Relaxed structures: I4/mmm MoSi2(101) on C2/m BaBiO3(010)

4 cells of MoSi2(101) on 1 of BaBiO3(010), with [010] along [001]; the film is strained by +2.5% and −3.1% in the plane and +0.5% along its normal. The learned potential PET-MAD placed the film on the substrate, for up to three pairs of terminations. DFT then relaxed up to 6 Å on each side of the interface, with the rest of the substrate held and the rest of the film rigid, and the same atoms of each slab alone.

The interface (16 Ba, 16 Bi, 16 Mo, 48 O and 32 Si atoms), relaxed in r2SCAN+rVV10:
128
Lattice="6.1956 0 0 0.0505 8.6554 0 0 0 50.4" pbc="T T F"
O 4.743 8.6 7.247
O 0.8 4.289 7.299
Bi 2.671 4.323 8.099
Ba 5.872 2.233 8.321
Ba 6.044 6.508 8.284
O 3.058 2.104 8.434
O 2.702 6.595 8.369
Bi 3.095 8.654 8.416
O 1.113 0.15 9.268
O 4.877 4.588 9.81
O 1.801 4.191 10.059
O 4.157 8.526 10.179
O 5.859 2.278 11.315
Bi 0.043 4.358 11.338
Bi 6.13 0.001 11.355
Ba 3.089 2.202 11.376
O 0.414 6.435 11.418
Ba 3.133 6.36 11.355
O 1.504 3.981 12.836
O 4.742 4.675 12.836
O 1.619 0.347 12.928
O 4.627 8.308 12.928
Bi 3.098 0 14.415
O 3.562 2.077 14.415
Ba 0.053 2.172 14.415
Bi 3.123 4.328 14.415
Ba 6.193 6.483 14.415
O 2.684 6.579 14.415
O 1.619 0.347 15.902
O 4.627 8.308 15.902
O 1.504 3.981 15.995
O 4.742 4.675 15.995
Bi 0 0 17.482
Ba 3.07 2.155 17.482
O 5.757 2.251 17.482
Bi 0.025 4.328 17.482
O 0.49 6.404 17.482
Ba 3.176 6.5 17.482
O 1.504 3.981 18.969
O 4.742 4.675 18.969
O 1.619 0.347 19.061
O 4.627 8.308 19.061
Bi 3.098 0 20.549
O 3.562 2.077 20.549
Ba 0.053 2.172 20.549
Bi 3.123 4.328 20.549
Ba 6.193 6.483 20.549
O 2.684 6.579 20.549
O 1.619 0.347 22.036
O 4.627 8.308 22.036
O 1.504 3.981 22.128
O 4.742 4.675 22.128
Bi 0 0 23.615
Ba 3.07 2.155 23.615
O 5.757 2.251 23.615
Bi 0.025 4.328 23.615
O 0.49 6.404 23.615
Ba 3.176 6.5 23.615
O 1.504 3.981 25.102
O 4.742 4.675 25.102
O 1.619 0.347 25.195
O 4.627 8.308 25.195
Bi 3.101 0.006 26.677
O 3.548 2.089 26.712
Ba 0.06 2.202 26.686
Bi 3.139 4.329 26.659
Ba 6.201 6.509 26.679
O 2.729 6.574 26.718
O 1.599 0.332 28.24
O 4.728 4.67 28.243
O 4.599 8.369 28.337
O 1.68 4.042 28.429
O 5.761 2.193 29.324
O 0.497 6.527 29.33
Ba 3.172 2.128 29.576
Ba 3.091 6.448 29.552
Bi 0.023 0.043 29.728
Bi 6.219 4.37 29.735
O 2.244 0.417 31.475
O 3.831 4.742 31.483
Si 3.847 3.543 32.597
Si 0.706 3.603 32.61
Si 2.256 7.859 32.581
Si 5.415 7.927 32.573
Mo 2.257 1.763 33.462
Mo 5.375 1.783 33.519
Mo 0.719 6.111 33.527
Mo 3.841 6.093 33.469
Si 2.283 4.283 34.425
Si 5.371 4.286 34.437
Si 0.75 8.611 34.427
Si 3.848 8.604 34.412
Si 0.722 2.423 35.413
Si 3.811 2.412 35.415
Si 2.292 6.744 35.418
Si 5.382 6.752 35.416
Mo 2.257 0.578 36.421
Mo 5.35 0.571 36.431
Mo 0.734 4.897 36.436
Mo 3.827 4.905 36.424
Si 5.366 3.047 37.416
Si 2.271 3.051 37.415
Si 0.747 7.376 37.417
Si 3.843 7.381 37.415
Si 0.708 1.174 38.406
Si 3.806 1.174 38.406
Si 2.283 5.502 38.406
Si 5.38 5.502 38.406
Mo 0.723 3.658 39.38
Mo 3.821 3.658 39.38
Mo 2.297 7.986 39.38
Mo 5.395 7.986 39.38
Si 2.263 1.828 40.399
Si 5.361 1.828 40.399
Si 0.739 6.156 40.399
Si 3.837 6.156 40.399
Si 2.276 4.292 41.388
Si 5.374 4.292 41.388
Si 0.752 8.619 41.388
Si 3.85 8.619 41.388
Mo 0.719 2.473 42.282
Mo 3.817 2.473 42.282
Mo 2.293 6.801 42.282
Mo 5.391 6.801 42.282
Si 2.256 0.628 43.218
Si 5.354 0.628 43.218
Si 0.732 4.956 43.218
Si 3.83 4.956 43.218

The strained slab of I4/mmm MoSi2(101) alone (16 Mo and 32 Si atoms), relaxed in r2SCAN+rVV10:
48
Lattice="6.1956 0 0 0.0505 8.6554 0 0 0 24" pbc="T T F"
Si 0.723 3.633 6.651
Si 3.821 3.633 6.651
Si 2.297 7.961 6.651
Si 5.395 7.961 6.651
Mo 2.263 1.829 7.593
Mo 5.361 1.829 7.593
Mo 0.739 6.157 7.593
Mo 3.837 6.157 7.593
Si 0.704 0.013 8.482
Si 3.802 0.013 8.482
Si 2.278 4.341 8.482
Si 5.376 4.341 8.482
Si 0.717 2.46 9.498
Si 3.815 2.46 9.498
Si 2.291 6.787 9.498
Si 5.389 6.787 9.498
Mo 2.256 0.601 10.518
Mo 5.354 0.601 10.518
Mo 0.733 4.929 10.518
Mo 3.83 4.929 10.518
Si 2.271 3.076 11.498
Si 5.369 3.076 11.498
Si 0.747 7.404 11.498
Si 3.845 7.404 11.498
Si 0.71 1.201 12.492
Si 3.808 1.201 12.492
Si 2.284 5.529 12.492
Si 5.382 5.529 12.492
Mo 0.725 3.685 13.466
Mo 3.822 3.685 13.466
Mo 2.299 8.013 13.466
Mo 5.396 8.013 13.466
Si 2.264 1.855 14.484
Si 5.362 1.855 14.484
Si 0.741 6.183 14.484
Si 3.839 6.183 14.484
Si 2.277 4.319 15.474
Si 5.375 4.319 15.474
Si 0.753 8.646 15.474
Si 3.851 8.646 15.474
Mo 0.72 2.5 16.368
Mo 3.818 2.5 16.368
Mo 2.295 6.827 16.368
Mo 5.392 6.827 16.368
Si 2.257 0.655 17.304
Si 5.355 0.655 17.304
Si 0.734 4.983 17.304
Si 3.832 4.983 17.304

The interface (16 Ba, 16 Bi, 16 Mo, 48 O and 32 Si atoms), relaxed in r2SCAN+rVV10:
128
Lattice="6.1956 0 0 0.0505 8.6554 0 0 0 50.4" pbc="T T F"
O 1.434 4.199 7.174
O 4.792 4.461 7.175
Bi 3.113 4.327 8.259
Bi 3.143 8.652 8.292
Ba 6.16 2.465 8.354
Ba 0.071 6.196 8.359
O 3.448 2.245 8.643
O 2.784 6.408 8.644
O 1.556 0.267 9.655
O 4.678 8.381 9.658
O 1.561 4.05 9.971
O 4.693 4.601 9.971
Bi 6.192 0.001 11.34
Ba 3.075 2.186 11.353
O 5.821 2.261 11.387
Bi 0.025 4.329 11.42
O 0.426 6.398 11.387
Ba 3.166 6.464 11.351
O 1.504 3.981 12.869
O 4.742 4.675 12.869
O 1.619 0.347 12.962
O 4.627 8.308 12.962
Bi 3.098 0 14.449
O 3.562 2.077 14.449
Ba 0.053 2.172 14.449
Bi 3.123 4.328 14.449
Ba 6.193 6.483 14.449
O 2.684 6.579 14.449
O 1.619 0.347 15.936
O 4.627 8.308 15.936
O 1.504 3.981 16.028
O 4.742 4.675 16.028
Bi 0 0 17.515
Ba 3.07 2.155 17.515
O 5.757 2.251 17.515
Bi 0.025 4.328 17.515
O 0.49 6.404 17.515
Ba 3.176 6.5 17.515
O 1.504 3.981 19.002
O 4.742 4.675 19.002
O 1.619 0.347 19.095
O 4.627 8.308 19.095
Bi 3.098 0 20.582
O 3.562 2.077 20.582
Ba 0.053 2.172 20.582
Bi 3.123 4.328 20.582
Ba 6.193 6.483 20.582
O 2.684 6.579 20.582
O 1.619 0.347 22.069
O 4.627 8.308 22.069
O 1.504 3.981 22.161
O 4.742 4.675 22.161
Bi 0 0 23.648
Ba 3.07 2.155 23.648
O 5.757 2.251 23.648
Bi 0.025 4.328 23.648
O 0.49 6.404 23.648
Ba 3.176 6.5 23.648
O 1.504 3.981 25.135
O 4.742 4.675 25.135
O 1.619 0.347 25.228
O 4.627 8.308 25.228
Bi 3.093 0.004 26.702
O 3.521 2.074 26.706
Ba 0.056 2.176 26.682
Bi 3.124 4.307 26.697
Ba 6.186 6.494 26.709
O 2.714 6.581 26.727
O 1.63 0.301 28.294
O 4.571 8.338 28.291
O 1.634 3.998 28.378
O 4.627 4.655 28.403
O 5.765 2.157 29.259
O 0.513 6.436 29.305
Ba 3.042 6.494 29.552
Bi 6.164 0.099 29.744
Ba 3.157 2.114 29.692
Bi 0.046 4.365 29.741
O 1.546 0.838 31.624
O 4.51 0.827 31.662
Si 3.032 4.049 32.574
Si 1.515 8.203 32.645
Si 4.605 8.171 32.64
Si 6.115 4.003 32.679
Mo 1.483 2.159 33.525
Mo 4.564 2.158 33.522
Mo 3.045 6.478 33.591
Mo 6.145 6.479 33.594
Si 3.013 0.338 34.507
Si 6.11 0.342 34.485
Si 1.504 4.647 34.485
Si 4.566 4.649 34.494
Si 3.026 2.792 35.461
Si 6.123 2.8 35.461
Si 1.491 7.126 35.501
Si 4.61 7.125 35.501
Mo 1.465 0.959 36.491
Mo 4.566 0.958 36.493
Mo 3.04 5.279 36.494
Mo 6.138 5.278 36.508
Si 1.481 3.428 37.48
Si 4.58 3.428 37.481
Si 3.055 7.761 37.489
Si 6.153 7.757 37.49
Si 3.018 1.553 38.476
Si 6.116 1.553 38.476
Si 1.494 5.881 38.476
Si 4.592 5.881 38.476
Mo 3.033 4.038 39.45
Mo 6.13 4.038 39.45
Mo 1.509 8.365 39.45
Mo 4.607 8.365 39.45
Si 1.475 2.207 40.468
Si 4.573 2.207 40.468
Si 3.049 6.535 40.468
Si 6.147 6.535 40.468
Si 3.011 0.343 41.458
Si 6.109 0.343 41.458
Si 1.487 4.671 41.458
Si 4.585 4.671 41.458
Mo 3.029 2.852 42.352
Mo 6.126 2.852 42.352
Mo 1.505 7.18 42.352
Mo 4.603 7.18 42.352
Si 1.468 1.008 43.288
Si 4.565 1.008 43.288
Si 3.042 5.335 43.288
Si 6.14 5.335 43.288
